Relaxed crystal structures

NiGa (Pm-3m), relaxed in PBEsol:
{"group": "Pm-3m", "cell": {"a": 2.873}, "sites": [["Ni", "1a", 0, 0, 0], ["Ga", "1b", 0.5, 0.5, 0.5]]}

Ni2ZrGa (Fm-3m), no spin, relaxed in r2SCAN:
{"group": "Fm-3m", "cell": {"a": 6.061}, "sites": [["Ni", "8c", 0.25, 0.25, 0.25], ["Zr", "4a", 0, 0, 0], ["Ga", "4b", 0.5, 0.5, 0.5]]}

Li3NiGa (R3m), relaxed in r2SCAN:
{"group": "R3m", "cell": {"a": 4.133, "c": 13.81}, "sites": [["Li", "3a", 0, 0, 0], ["Li", "3a", 0, 0, 0.1898], ["Li", "3a", 0, 0, 0.5907], ["Ni", "3a", 0, 0, 0.4092], ["Ga", "3a", 0, 0, 0.7771]]}

LiNi2Ga (I4/mmm), relaxed in r2SCAN:
{"group": "I4/mmm", "cell": {"a": 3.851, "c": 6.009}, "sites": [["Li", "2a", 0, 0, 0], ["Ni", "4d", 0, 0.5, 0.25], ["Ga", "2b", 0, 0, 0.5]]}
